Relaxed surfaces of MoO2 (P21/c)

Miller indices refer to the conventional cell with roughly a = 5.6 Å, b = 4.9 Å, c = 5.6 Å, beta = 121.0°. A slab's termination, or an adsorbate's site, needn't be the most stable one. Unless it was free, the lattice is the bulk crystal's, which may come from another functional.

A (100) slab (8 Mo and 16 O atoms), relaxed in RPBE:
24
Lattice="4.9254 0 0 0 5.6185 0 0 0 23.5309" pbc="T T F"
O 3.29 0.211 6.722
O 3.529 3.02 6.722
Mo 2.335 1.831 7.508
Mo 4.484 4.641 7.508
O 0.809 0.541 7.972
O 1.084 3.35 7.972
O 3.253 1.405 9.134
O 3.566 4.214 9.134
Mo 4.721 0.166 9.703
Mo 2.098 2.976 9.703
O 0.667 1.838 10.483
O 1.227 4.647 10.483
O 3.689 0.192 11.551
O 3.13 3.002 11.551
Mo 4.561 1.864 12.332
Mo 2.258 4.674 12.332
O 1.103 0.626 12.901
O 0.79 3.435 12.901
O 3.547 1.49 14.062
O 3.272 4.299 14.062
Mo 2.021 0.199 14.526
Mo 4.798 3.008 14.526
O 1.066 1.82 15.312
O 0.827 4.629 15.312

A (100) slab with H added as an adsorbate (1 H, 16 Mo and 32 O atoms), relaxed in RPBE with the first 30 atoms held:
49
Lattice="4.9254 5.6185 0 -4.9254 5.6185 0 0 0 23.5309" pbc="T T F"
O -1.397 3.02 5.472
O -1.636 5.829 5.472
O 3.29 5.829 5.472
O -1.397 8.638 5.472
Mo -0.442 4.641 6.258
Mo -2.591 7.45 6.258
Mo 2.335 7.45 6.258
Mo -0.442 10.259 6.258
O 1.084 3.35 6.722
O -4.116 6.159 6.722
O 0.809 6.159 6.722
O 1.084 8.969 6.722
O -1.36 4.214 7.884
O 3.566 4.214 7.884
O -1.672 7.023 7.884
O 3.253 7.023 7.884
Mo 2.098 2.976 8.453
Mo -0.205 5.785 8.453
Mo 4.721 5.785 8.453
Mo 2.098 8.594 8.453
O 0.667 1.838 9.233
O -3.699 4.647 9.233
O 1.227 4.647 9.233
O 0.667 7.457 9.233
O -1.796 3.002 10.301
O -1.236 5.811 10.301
O 3.689 5.811 10.301
O -1.796 8.62 10.301
Mo -2.667 4.674 11.082
Mo 2.258 4.674 11.082
Mo -0.348 7.481 11.036
Mo -0.367 1.861 11.085
O 1.101 6.238 11.639
O 0.799 3.422 11.663
O -3.832 6.244 11.657
O 0.788 9.055 11.66
O -1.398 7.113 12.741
O -1.646 4.287 12.845
O 3.517 7.104 12.828
O 3.282 4.306 12.867
Mo -2.803 5.879 13.216
Mo -0.184 8.593 13.235
Mo -0.139 2.985 13.274
Mo 1.994 5.815 13.272
O 1.03 1.758 14.098
O 0.834 4.6 14.077
O 0.989 7.415 14.077
O 0.858 10.226 14.273
H 0.261 10.814 14.767

A (100) slab with H added as an adsorbate (1 H, 16 Mo and 32 O atoms), relaxed in RPBE with the first 30 atoms held:
49
Lattice="4.9254 5.6185 0 -4.9254 5.6185 0 0 0 23.5309" pbc="T T F"
O -1.397 3.02 5.472
O -1.636 5.829 5.472
O 3.29 5.829 5.472
O -1.397 8.638 5.472
Mo -0.442 4.641 6.258
Mo -2.591 7.45 6.258
Mo 2.335 7.45 6.258
Mo -0.442 10.259 6.258
O 1.084 3.35 6.722
O -4.116 6.159 6.722
O 0.809 6.159 6.722
O 1.084 8.969 6.722
O -1.36 4.214 7.884
O 3.566 4.214 7.884
O -1.672 7.023 7.884
O 3.253 7.023 7.884
Mo 2.098 2.976 8.453
Mo -0.205 5.785 8.453
Mo 4.721 5.785 8.453
Mo 2.098 8.594 8.453
O 0.667 1.838 9.233
O -3.699 4.647 9.233
O 1.227 4.647 9.233
O 0.667 7.457 9.233
O -1.796 3.002 10.301
O -1.236 5.811 10.301
O 3.689 5.811 10.301
O -1.796 8.62 10.301
Mo -2.667 4.674 11.082
Mo 2.258 4.674 11.082
Mo -0.364 1.866 11.081
Mo -0.338 7.517 11.122
O 0.784 3.441 11.643
O 0.796 9.059 11.622
O -3.815 6.248 11.664
O 1.109 6.256 11.662
O 3.295 4.309 12.74
O -1.653 4.325 12.81
O -1.37 7.124 12.799
O 3.549 7.117 12.8
Mo -0.135 3.024 13.272
Mo 2.075 5.774 13.273
Mo -2.899 5.854 13.303
Mo -0.105 8.596 13.475
O 0.838 4.628 14.044
O 1.045 1.83 14.054
O -4.054 4.637 14.067
O 1.114 7.426 14.086
H -1.144 8.664 14.862
